Relaxed point defects in CuKO4In2 (P-3m1)

Each is one defect in a periodic cell, named by the atoms that it adds and removes. Nearby atoms may have rearranged, and its site needn't be the most stable one. Unless it was free, the lattice is the bulk crystal's, which may come from another functional.

Cu in place of one In atom (Cu10In17K9O36, charge -2), loosely relaxed in r2SCAN:
72
Lattice="9.9255 0 0 4.9627 8.5957 0 0 0 11.8769" pbc="T T T"
Cu 9.931 0.048 0.03
Cu 1.698 2.878 0.009
Cu 4.964 2.865 0.014
Cu 8.227 2.88 0.011
Cu 6.628 5.725 0.012
Cu 13.225 5.723 0.01
O 1.712 2.888 1.822
O 4.964 2.859 1.846
O 8.209 2.893 1.821
O 6.621 5.753 1.841
O 9.927 5.75 1.812
O 13.235 5.752 1.839
O 8.297 8.579 1.808
O 11.558 8.578 1.806
O 9.928 0.024 1.855
In 3.27 1.897 2.896
In 6.66 1.896 2.896
In 8.296 4.739 2.881
In 11.558 4.742 2.881
In 4.964 4.779 2.888
In 9.926 7.637 2.901
In 6.603 7.698 2.895
In 13.25 7.699 2.896
Cu 9.942 1.952 2.95
O 4.96 0.946 4.03
O 3.326 3.835 4.05
O 4.962 6.674 4.043
O 8.278 6.669 4.029
O 11.57 6.668 4.028
O 1.794 0.881 4.105
O 8.126 0.876 4.108
O 6.599 3.834 4.051
O 9.926 3.884 4.052
K 9.927 0.048 5.846
K 4.966 2.849 5.907
K 8.301 2.835 5.852
K 11.555 2.837 5.852
K 6.623 5.743 5.912
K 9.927 5.722 5.919
K 13.232 5.745 5.912
K 8.312 8.564 5.942
K 11.54 8.562 5.943
O 3.314 1.911 7.85
O 9.931 1.911 7.849
O 11.585 4.775 7.85
O 6.62 1.911 7.851
O 4.967 4.779 7.855
O 8.274 4.775 7.85
O 6.615 7.645 7.862
O 9.93 7.632 7.879
O 13.244 7.646 7.863
In 1.652 0.963 8.989
In 4.965 0.963 8.995
In 8.28 0.963 8.989
In 3.31 3.817 8.989
In 6.622 3.817 8.99
In 9.928 3.812 8.989
In 4.966 6.693 9.003
In 8.269 6.68 8.998
In 11.588 6.68 8.998
O 3.308 0.001 10.033
O 6.621 0.001 10.032
O 1.659 2.868 10.04
O 4.964 2.869 10.048
O 8.271 2.867 10.042
O 3.312 5.726 10.048
O 6.618 5.726 10.049
O 9.927 5.723 10.036
O 9.928 0.009 10.054
Cu 9.927 5.734 11.872
Cu 8.285 8.586 11.868
Cu 11.566 8.588 11.867

Cu in place of one In atom (Cu10In17K9O36, charge -1, atomic moments summing to 1 μB), loosely relaxed in r2SCAN:
72
Lattice="9.9255 0 0 4.9627 8.5957 0 0 0 11.8769" pbc="T T T"
Cu 1.629 2.822 0.01
Cu 4.96 2.854 0.001
Cu 8.243 2.864 0.001
Cu 6.632 5.736 0
Cu 9.929 5.732 0.005
Cu 8.29 8.578 0.005
Cu 11.565 8.581 0.005
Cu 9.936 0.195 0.083
O 1.646 2.831 1.831
O 4.947 2.863 1.831
O 8.215 2.88 1.809
O 9.93 5.734 1.826
O 6.605 5.78 1.826
O 13.235 5.77 1.822
O 8.292 8.58 1.825
O 11.567 8.582 1.825
O 9.934 0.202 1.919
In 3.276 1.899 2.9
In 6.641 1.911 2.884
Cu 9.916 1.969 2.871
In 8.269 4.745 2.851
In 11.574 4.734 2.852
In 4.958 4.786 2.869
In 9.929 7.632 2.901
In 6.608 7.701 2.906
In 13.252 7.703 2.891
O 9.92 3.719 3.94
O 4.977 0.95 4.023
O 3.316 3.84 4.027
O 6.593 3.845 4.031
O 8.287 6.643 4.021
O 4.956 6.697 4.013
O 11.577 6.652 4.02
O 1.787 0.891 4.108
O 8.213 0.945 4.054
K 9.937 0.046 5.874
K 1.642 2.83 5.876
K 8.284 2.843 5.877
K 4.959 2.855 5.922
K 3.321 5.742 5.929
K 6.609 5.75 5.924
K 9.932 5.669 5.902
K 8.319 8.553 5.95
K 11.58 8.573 5.932
O 8.274 4.776 7.849
O 3.314 1.902 7.863
O 6.621 1.9 7.859
O 9.931 1.907 7.868
O 4.968 4.781 7.868
O 11.588 4.769 7.854
O 6.614 7.641 7.879
O 9.939 7.62 7.862
O 13.252 7.643 7.879
In 1.655 0.95 9.005
In 4.967 0.946 8.995
In 8.28 0.953 9.008
In 3.313 3.812 8.989
In 6.62 3.815 8.982
In 9.927 3.816 8.99
In 4.969 6.698 9.024
In 8.278 6.678 8.995
In 11.583 6.677 8.994
O 1.656 2.862 10.046
O 4.966 2.858 10.043
O 8.269 2.867 10.04
O 3.308 5.722 10.044
O 6.625 5.72 10.046
O 9.929 5.72 10.049
O 8.279 8.585 10.05
O 11.58 8.587 10.049
O 9.93 0.019 10.11
Cu 13.217 5.736 11.874

In in place of one O atom (Cu9In19K9O35, charge +1), loosely relaxed in r2SCAN:
72
Lattice="9.9255 0 0 4.9627 8.5957 0 0 0 11.8769" pbc="T T T"
Cu 1.72 2.897 0.008
Cu 4.967 2.863 0.004
Cu 8.199 2.938 0.008
Cu 6.956 5.452 0.024
Cu 12.925 5.532 0.034
Cu 9.921 5.69 0.017
Cu 8.277 8.57 0.002
Cu 11.577 8.568 0.003
Cu 9.877 1.093 0.144
In 5.032 7.187 0.191
O 1.766 2.938 1.824
O 4.962 2.866 1.83
O 8.149 2.954 1.826
O 9.928 5.716 1.849
O 8.278 8.577 1.826
O 11.572 8.583 1.825
O 6.672 5.696 1.867
O 13.191 5.713 1.874
In 9.917 1.846 2.693
In 3.32 1.907 2.904
In 6.603 1.912 2.905
In 4.964 4.751 2.912
In 6.692 7.623 2.944
In 9.93 7.626 2.895
In 13.173 7.641 2.932
In 8.293 4.752 2.974
In 11.564 4.754 2.964
O 4.966 6.738 3.946
O 1.656 0.92 3.985
O 4.959 0.935 4.024
O 8.259 0.931 3.994
O 9.929 3.731 3.996
O 3.327 3.818 4.068
O 6.59 3.817 4.077
O 8.295 6.674 4.07
O 11.564 6.679 4.062
K 9.923 0.02 5.936
K 1.641 2.823 5.934
K 8.285 2.827 5.934
K 4.958 2.832 5.965
K 3.322 5.734 5.958
K 6.603 5.733 5.964
K 9.932 5.696 5.963
K 8.274 8.585 5.974
K 11.573 8.585 5.972
O 8.281 4.756 7.85
O 3.306 1.885 7.884
O 6.62 1.886 7.879
O 9.924 1.886 7.891
O 4.959 4.769 7.871
O 11.579 4.757 7.856
O 6.589 7.63 7.91
O 9.926 7.622 7.881
O 13.261 7.63 7.906
In 1.65 0.946 9.02
In 4.962 0.937 9.02
In 8.267 0.947 9.017
In 3.307 3.795 8.981
In 6.616 3.794 8.969
In 9.926 3.807 8.99
In 4.961 6.657 8.996
In 8.278 6.662 8.996
In 11.572 6.665 8.997
O 1.655 2.863 10.066
O 4.963 2.855 10.058
O 8.266 2.871 10.066
O 6.666 5.667 10.065
O 9.925 5.703 10.066
O 13.186 5.681 10.075
O 8.263 8.569 10.059
O 11.583 8.57 10.061
O 9.917 0.091 10.201

In in place of one O atom (Cu9In19K9O35, charge +3), loosely relaxed in r2SCAN:
72
Lattice="9.9255 0 0 4.9627 8.5957 0 0 0 11.8769" pbc="T T T"
Cu 1.777 2.918 0.035
Cu 4.968 2.852 0.002
Cu 8.094 2.954 0.042
Cu 3.295 5.678 0.014
Cu 6.667 5.654 0.009
Cu 9.915 5.691 0.029
Cu 8.222 8.536 0.008
Cu 11.632 8.547 0.006
In 5.017 7.752 0.332
O 1.674 2.847 1.842
O 4.965 2.824 1.818
O 8.246 2.848 1.847
O 3.307 5.684 1.837
O 6.628 5.683 1.837
O 8.246 8.536 1.831
O 11.609 8.537 1.829
O 9.924 5.679 1.855
In 3.322 1.866 2.889
In 6.602 1.864 2.891
In 9.927 1.968 2.914
In 4.965 4.704 2.913
In 11.573 4.741 2.944
In 9.928 7.595 2.891
In 8.281 4.741 2.951
In 6.701 7.554 2.992
In 13.155 7.553 2.981
O 1.585 0.894 3.931
O 8.343 0.892 3.924
O 4.96 0.902 4.003
O 3.305 3.77 4.022
O 6.619 3.77 4.027
O 4.963 6.686 3.961
O 9.927 3.787 4.057
O 8.294 6.639 4.068
O 11.559 6.637 4.062
K 1.656 2.825 5.972
K 4.961 2.82 5.965
K 8.271 2.823 5.97
K 3.307 5.68 5.973
K 6.619 5.68 5.975
K 9.929 5.697 6.003
K 4.963 8.575 5.959
K 8.285 8.57 5.977
K 11.568 8.569 5.972
O 3.313 1.888 7.896
O 6.614 1.888 7.891
O 9.925 1.875 7.931
O 4.963 4.745 7.877
O 8.265 4.744 7.91
O 11.593 4.746 7.917
O 6.608 7.613 7.887
O 9.93 7.62 7.912
O 13.246 7.613 7.885
In 4.963 6.649 8.938
In 1.683 0.919 8.964
In 4.962 0.926 9.029
In 8.241 0.918 8.957
In 3.318 3.794 9
In 6.607 3.794 8.991
In 9.924 3.815 9.004
In 8.278 6.66 9.016
In 11.576 6.66 9.023
O 1.647 2.83 10.099
O 4.964 2.849 10.068
O 8.269 2.833 10.104
O 3.334 5.722 10.082
O 6.598 5.715 10.076
O 9.922 5.699 10.09
O 8.247 8.566 10.073
O 11.603 8.571 10.071
O 4.966 8.58 10.167
Cu 9.876 1.564 11.39

In in place of one O atom (Cu9In19K9O35, charge -1), loosely relaxed in r2SCAN:
72
Lattice="9.9255 0 0 4.9627 8.5957 0 0 0 11.8769" pbc="T T T"
Cu 4.987 2.884 0.012
Cu 1.819 2.999 0.002
Cu 8.036 3.068 0.004
Cu 6.733 5.484 0.042
Cu 9.91 5.709 0.02
Cu 13.188 5.674 0.047
Cu 8.228 8.579 0.025
Cu 11.618 8.582 0.018
In 5.169 7.628 0.348
O 4.964 2.833 1.847
O 1.83 2.975 1.828
O 8.084 2.99 1.835
O 11.609 8.558 1.846
O 6.664 5.585 1.904
O 3.31 5.678 1.89
O 9.934 5.719 1.852
O 8.282 8.562 1.85
In 9.917 1.832 2.536
In 3.311 1.885 2.92
In 6.617 1.888 2.926
In 9.938 7.622 2.89
In 4.974 4.718 2.967
In 8.292 4.749 2.989
In 11.584 4.762 2.953
In 6.587 7.594 2.962
In 13.295 7.622 2.957
O 4.963 0.92 4.049
O 8.277 0.947 4.009
O 1.645 0.951 3.996
O 9.939 3.753 3.982
O 3.321 3.788 4.103
O 6.597 3.771 4.142
O 8.282 6.685 4.073
O 11.59 6.683 4.059
O 4.958 6.587 4.167
K 9.926 0.019 5.925
K 8.306 2.833 5.915
K 11.549 2.838 5.911
K 4.947 2.84 5.972
K 6.63 5.713 5.991
K 9.933 5.72 5.952
K 13.214 5.708 5.987
K 8.264 8.593 5.957
K 11.577 8.591 5.954
O 8.288 4.78 7.845
O 3.308 1.911 7.872
O 6.603 1.908 7.861
O 9.92 1.943 7.852
O 4.952 4.795 7.876
O 11.561 4.785 7.86
O 6.618 7.643 7.878
O 9.919 7.644 7.879
O 13.222 7.642 7.872
In 1.647 0.976 8.994
In 4.953 0.957 9.025
In 8.256 0.975 8.985
In 3.306 3.833 8.984
In 6.608 3.825 8.96
In 9.919 3.83 8.997
In 4.958 6.712 9.034
In 8.264 6.683 9.008
In 11.575 6.689 9.009
O 3.293 0.002 10.071
O 6.61 0.006 10.064
O 9.908 0.105 10.062
O 4.962 2.879 10.056
O 8.238 2.91 10.054
O 11.595 2.906 10.052
O 6.642 5.683 10.067
O 9.918 5.733 10.067
O 13.208 5.719 10.079
Cu 9.82 1.435 11.789

In in place of one O atom (Cu9In19K9O35, charge -3), loosely relaxed in r2SCAN:
72
Lattice="9.9255 0 0 4.9627 8.5957 0 0 0 11.8769" pbc="T T T"
Cu 9.935 5.881 0.009
Cu 11.483 8.546 0.008
Cu 8.376 8.55 0.012
Cu 8.176 2.939 0.083
Cu 1.816 2.984 0.138
Cu 4.934 8.428 0.114
O 4.955 2.805 1.795
O 6.665 5.767 1.799
O 9.931 5.786 1.842
O 13.183 5.759 1.796
O 8.311 8.578 1.847
O 11.538 8.572 1.842
O 9.923 0.035 1.921
O 8.301 2.848 1.899
O 11.553 2.846 1.936
In 4.96 4.775 2.731
In 3.32 1.893 2.878
In 6.606 1.897 2.854
In 8.281 4.792 2.854
In 11.569 4.796 2.873
In 6.635 7.641 2.871
In 13.212 7.637 2.869
In 9.918 1.916 3.047
In 9.925 7.642 2.985
O 3.375 3.86 3.902
O 6.547 3.861 3.883
O 4.961 6.606 3.903
O 1.696 0.925 4.041
O 8.216 0.925 4.024
O 9.92 3.884 4.027
O 4.965 0.969 4.057
O 8.259 6.679 4.055
O 11.593 6.68 4.061
K 1.989 3.059 5.792
K 7.914 3.063 5.778
K 4.952 8.207 5.789
K 4.956 2.896 5.91
K 3.337 5.7 5.91
K 6.607 5.723 5.919
K 3.248 0.042 6.038
K 6.692 0.041 6.04
K 9.935 5.653 6.033
In 9.902 1.919 7.391
O 3.439 1.975 7.812
O 6.445 1.986 7.801
O 4.981 4.77 7.799
O 8.188 4.847 7.822
O 11.698 4.852 7.824
O 13.216 7.435 7.794
O 6.629 7.507 7.808
O 9.928 7.641 7.826
In 4.956 0.98 8.943
In 8.248 6.679 8.94
In 11.604 6.667 8.949
In 3.338 3.823 8.954
In 6.635 3.813 8.958
In 4.973 6.659 8.95
In 8.229 0.884 9.096
In 9.973 3.886 9.132
In 1.672 0.954 9.168
O 4.982 2.876 10.054
O 3.327 5.716 10.052
O 6.619 5.71 10.051
O 9.927 5.81 10.062
O 8.32 8.572 10.063
O 11.521 8.564 10.058
O 1.819 3.02 10.236
O 8.185 2.958 10.175
O 4.941 8.372 10.216
Cu 4.959 2.817 11.856
Cu 13.203 5.741 11.855
Cu 6.655 5.754 11.858

In in place of one O atom (Cu9In19K9O35, charge +2, atomic moments summing to 0.8 μB), loosely relaxed in r2SCAN:
72
Lattice="9.9255 0 0 4.9627 8.5957 0 0 0 11.8769" pbc="T T T"
Cu 1.797 2.93 0.02
Cu 4.97 2.855 0.004
Cu 8.087 2.966 0.029
Cu 6.699 5.626 0.018
Cu 9.919 5.684 0.027
Cu 13.179 5.657 0.019
Cu 8.227 8.545 0.008
Cu 11.621 8.552 0.01
In 5.019 7.68 0.316
O 4.962 2.832 1.825
O 1.712 2.863 1.831
O 8.203 2.871 1.838
O 8.253 8.542 1.833
O 11.597 8.547 1.833
O 3.292 5.686 1.855
O 6.644 5.679 1.86
O 9.925 5.682 1.855
In 9.921 1.88 2.821
In 3.322 1.872 2.904
In 6.6 1.873 2.907
In 4.964 4.72 2.914
In 11.571 4.733 2.945
In 9.928 7.595 2.891
In 8.284 4.732 2.956
In 6.688 7.575 2.991
In 13.175 7.584 2.975
O 1.629 0.903 3.982
O 4.958 0.903 4.016
O 8.291 0.908 3.985
O 9.928 3.738 4.02
O 3.315 3.781 4.044
O 4.965 6.685 3.991
O 6.604 3.782 4.052
O 8.295 6.641 4.072
O 11.564 6.642 4.061
K 1.652 2.825 5.955
K 4.96 2.819 5.966
K 8.275 2.826 5.952
K 3.311 5.692 5.972
K 6.616 5.691 5.977
K 9.931 5.686 5.982
K 4.962 8.584 5.955
K 8.287 8.564 5.977
K 11.563 8.562 5.973
O 3.316 1.884 7.889
O 6.614 1.885 7.883
O 9.925 1.889 7.906
O 8.272 4.745 7.891
O 11.587 4.748 7.897
O 4.964 4.753 7.875
O 6.604 7.614 7.896
O 9.928 7.616 7.907
O 13.251 7.613 7.892
In 1.676 0.93 8.966
In 4.964 0.925 9.031
In 8.246 0.928 8.96
In 3.318 3.796 8.99
In 6.61 3.794 8.983
In 9.925 3.813 8.999
In 4.964 6.652 8.976
In 8.278 6.656 9.016
In 11.576 6.659 9.02
O 9.923 0.044 10.138
O 1.652 2.839 10.082
O 4.965 2.846 10.063
O 8.271 2.84 10.09
O 3.313 5.702 10.07
O 6.619 5.693 10.066
O 9.924 5.697 10.083
O 8.249 8.568 10.067
O 11.601 8.57 10.069
Cu 9.88 1.526 11.482

In in place of one O atom (Cu9In19K9O35, charge -2, atomic moments summing to 0.8 μB), loosely relaxed in r2SCAN:
72
Lattice="9.9255 0 0 4.9627 8.5957 0 0 0 11.8769" pbc="T T T"
Cu 9.93 5.885 0.012
Cu 8.399 8.543 0.012
Cu 11.464 8.539 0.018
Cu 8.171 2.909 0.097
Cu 1.761 2.952 0.095
Cu 4.928 8.438 0.11
O 4.962 2.808 1.795
O 6.667 5.765 1.796
O 9.927 5.784 1.842
O 13.187 5.762 1.794
O 8.314 8.576 1.843
O 11.536 8.572 1.848
O 9.924 0.031 1.914
O 8.298 2.847 1.907
O 11.558 2.852 1.905
In 4.965 4.777 2.732
In 3.321 1.896 2.861
In 6.605 1.894 2.861
In 8.281 4.794 2.855
In 11.572 4.795 2.858
In 6.638 7.641 2.864
In 13.212 7.639 2.868
In 9.926 1.914 3.027
In 9.923 7.641 2.983
O 3.382 3.862 3.892
O 6.549 3.857 3.887
O 4.961 6.608 3.898
O 1.699 0.931 4.024
O 8.222 0.928 4.026
O 9.927 3.877 4.015
O 4.96 0.97 4.055
O 8.256 6.679 4.053
O 11.592 6.676 4.055
K 2.012 3.073 5.755
K 7.928 3.067 5.762
K 4.961 8.213 5.766
K 4.98 2.875 5.923
K 3.33 5.737 5.921
K 6.6 5.722 5.913
K 3.24 0.035 6.028
K 6.669 0.028 6.012
K 9.923 5.653 6.022
In 9.96 1.941 7.369
O 3.434 1.963 7.825
O 4.964 4.763 7.806
O 8.169 4.85 7.835
O 11.692 4.859 7.829
O 6.627 7.504 7.828
O 9.936 7.648 7.828
O 13.231 7.568 7.844
O 6.565 1.934 7.852
In 4.97 0.973 8.949
In 8.253 6.679 8.945
In 3.321 3.818 8.97
In 6.621 3.82 8.972
In 4.97 6.655 8.962
In 11.605 6.683 8.953
In 9.923 3.906 9.135
In 1.682 0.9 9.166
In 8.245 0.912 9.191
O 3.318 5.719 10.047
O 4.975 2.869 10.05
O 6.613 5.714 10.055
O 9.928 5.815 10.064
O 8.332 8.566 10.064
O 11.521 8.564 10.071
O 8.163 2.919 10.185
O 1.772 2.97 10.184
O 4.922 8.398 10.206
Cu 4.965 2.81 11.858
Cu 6.65 5.754 11.859
Cu 13.199 5.753 11.856

In in place of one K atom (Cu9In19K8O36, charge +2), loosely relaxed in r2SCAN:
72
Lattice="9.9255 0 0 4.9627 8.5957 0 0 0 11.8769" pbc="T T T"
Cu 9.935 5.724 0.01
O 3.242 0.026 1.844
O 6.686 0.027 1.844
O 1.641 2.799 1.841
O 8.286 2.798 1.843
O 4.962 2.869 1.795
O 9.928 5.732 1.817
O 3.365 5.779 1.841
O 6.563 5.778 1.843
O 0.001 0 1.857
In 3.329 1.926 2.838
In 6.595 1.926 2.836
In 4.963 4.752 2.84
In 8.268 4.776 2.836
In 11.583 4.775 2.836
In 9.925 7.644 2.837
In 9.926 1.895 2.951
In 6.604 7.648 2.951
In 13.248 7.649 2.951
O 4.962 0.971 3.956
O 3.32 3.813 3.959
O 6.601 3.812 3.959
O 9.922 3.828 3.983
O 8.277 6.68 3.984
O 11.573 6.682 3.982
O 1.479 0.853 4.3
O 8.45 0.851 4.307
O 4.962 6.888 4.306
K 3.404 0 5.924
K 6.521 0 5.927
K 1.701 2.947 5.925
K 4.962 2.865 5.941
K 8.222 2.948 5.927
K 6.666 5.648 5.926
K 13.186 5.65 5.927
K 9.926 5.731 5.911
In 4.963 8.594 5.926
O 9.926 1.714 7.547
O 6.436 7.749 7.535
O 13.413 7.747 7.541
O 3.319 1.914 7.868
O 6.607 1.916 7.869
O 4.966 4.765 7.867
O 8.285 4.786 7.899
O 11.567 4.785 7.897
O 9.925 7.624 7.901
In 1.642 0.947 8.896
In 8.282 0.948 8.896
In 4.962 6.7 8.891
In 4.962 0.953 9.022
In 3.307 3.819 9.017
In 6.617 3.819 9.022
In 9.925 3.843 9.016
In 8.298 6.669 9.027
In 11.552 6.669 9.026
O 8.323 2.817 10.016
O 11.525 2.816 10.011
O 6.6 5.8 10.014
O 13.249 5.799 10.011
O 4.962 8.593 9.984
O 8.2 8.57 10.016
O 11.647 8.571 10.016
O 4.959 2.863 10.052
O 9.925 5.722 10.076
Cu 3.141 0.007 11.869
Cu 1.578 2.726 11.865
Cu 8.358 2.724 11.869
Cu 4.952 2.871 11.863
Cu 3.394 5.869 11.865
Cu 6.527 5.871 11.868
Cu 4.963 8.591 11.859
Cu 11.746 8.591 11.87

In in place of one Cu atom (Cu8In19K9O36, charge +2), loosely relaxed in r2SCAN:
72
Lattice="9.9255 0 0 4.9627 8.5957 0 0 0 11.8769" pbc="T T T"
Cu 3.259 0.038 0.003
Cu 6.686 0.022 0.005
Cu 4.964 2.86 0.004
Cu 3.261 5.64 0.001
Cu 6.653 5.642 0
Cu 9.925 5.703 0.001
O 3.288 0.003 1.817
O 6.643 0.001 1.818
O 9.926 0.043 1.812
O 4.964 2.846 1.819
O 8.301 2.833 1.813
O 11.549 2.827 1.811
O 3.299 5.712 1.816
O 6.627 5.713 1.815
O 9.926 5.708 1.819
In 3.315 1.896 2.899
In 6.61 1.897 2.899
In 4.963 4.763 2.864
In 8.271 4.777 2.892
In 11.578 4.774 2.891
In 6.625 7.622 2.886
In 9.925 7.628 2.872
In 13.228 7.621 2.89
In 9.925 1.916 3.047
O 1.663 0.935 4.034
O 4.963 0.932 3.997
O 8.259 0.936 4.033
O 3.298 3.805 3.987
O 6.623 3.807 3.989
O 9.923 3.827 4.035
O 4.963 6.686 3.973
O 8.272 6.68 4.002
O 11.576 6.68 4.001
K 1.675 2.872 5.946
K 4.964 2.854 5.926
K 8.252 2.873 5.945
K 3.311 5.716 5.931
K 6.615 5.718 5.932
K 4.965 8.552 5.94
K 8.29 8.57 5.939
K 11.564 8.57 5.939
K 9.927 5.735 5.95
O 9.929 1.906 7.848
O 3.324 1.903 7.86
O 6.61 1.903 7.859
O 4.965 4.768 7.861
O 8.267 4.759 7.878
O 11.589 4.758 7.881
O 6.608 7.607 7.878
O 9.93 7.63 7.908
O 13.251 7.607 7.875
In 1.678 0.931 8.898
In 8.253 0.93 8.895
In 4.967 0.938 9.013
In 3.324 3.808 8.974
In 6.606 3.809 8.972
In 9.926 3.819 8.963
In 4.963 6.654 9.01
In 8.27 6.668 9.015
In 11.585 6.669 9.013
O 3.278 0.003 10.063
O 6.656 0.002 10.066
O 9.927 0.026 10.059
O 1.642 2.82 10.058
O 4.965 2.85 10.061
O 8.283 2.822 10.059
O 3.307 5.697 10.062
O 6.618 5.696 10.061
O 9.926 5.7 10.062
In 9.904 0.923 11.866
Cu 1.702 2.875 11.872
Cu 8.216 2.891 11.873

In in place of one Cu atom (Cu8In19K9O36, charge +1, atomic moments summing to 0.9 μB), loosely relaxed in r2SCAN:
72
Lattice="9.9255 0 0 4.9627 8.5957 0 0 0 11.8769" pbc="T T T"
Cu 3.296 0.035 0.002
Cu 6.636 0.032 0.001
Cu 1.727 2.904 -0.001
Cu 4.965 2.863 0.002
Cu 3.265 5.637 0
Cu 6.66 5.636 -0.001
Cu 9.923 5.705 0.002
O 3.296 0 1.823
O 6.634 0 1.822
O 4.965 2.849 1.824
O 1.65 2.853 1.839
O 8.278 2.856 1.839
O 3.302 5.709 1.82
O 6.627 5.709 1.819
O 9.926 5.709 1.824
O 4.965 8.592 1.865
In 3.314 1.899 2.9
In 6.614 1.9 2.9
In 4.964 4.762 2.874
In 8.27 4.771 2.898
In 11.582 4.77 2.897
In 6.621 7.62 2.893
In 9.926 7.629 2.869
In 13.232 7.619 2.894
In 9.926 1.912 3.01
O 1.667 0.939 4.044
O 4.963 0.934 4.006
O 8.258 0.94 4.043
O 3.31 3.807 4.011
O 6.614 3.808 4.013
O 9.924 3.823 4.043
O 4.962 6.665 4.006
O 8.274 6.678 4.009
O 11.576 6.678 4.008
K 4.964 2.85 5.93
K 1.671 2.868 5.945
K 8.257 2.868 5.945
K 3.308 5.713 5.933
K 6.619 5.714 5.934
K 9.927 5.733 5.948
K 4.964 8.557 5.94
K 8.29 8.57 5.938
K 11.564 8.57 5.937
O 3.323 1.896 7.848
O 6.608 1.895 7.848
O 9.929 1.908 7.839
O 4.965 4.765 7.855
O 8.272 4.765 7.863
O 11.584 4.765 7.865
O 6.624 7.606 7.855
O 9.929 7.627 7.893
O 13.232 7.605 7.853
In 1.672 0.93 8.914
In 8.258 0.93 8.911
In 4.963 0.938 9.005
In 3.318 3.806 8.973
In 6.61 3.806 8.971
In 9.926 3.815 8.971
In 4.963 6.656 8.996
In 8.271 6.669 9.007
In 11.583 6.668 9.007
O 1.663 2.842 10.037
O 8.261 2.844 10.036
O 4.964 8.579 10.006
O 4.964 2.851 10.054
O 3.306 5.697 10.057
O 6.619 5.698 10.055
O 9.925 5.705 10.058
O 8.251 8.594 10.057
O 11.602 8.594 10.055
In 9.906 0.923 11.865
Cu 8.191 2.922 11.875
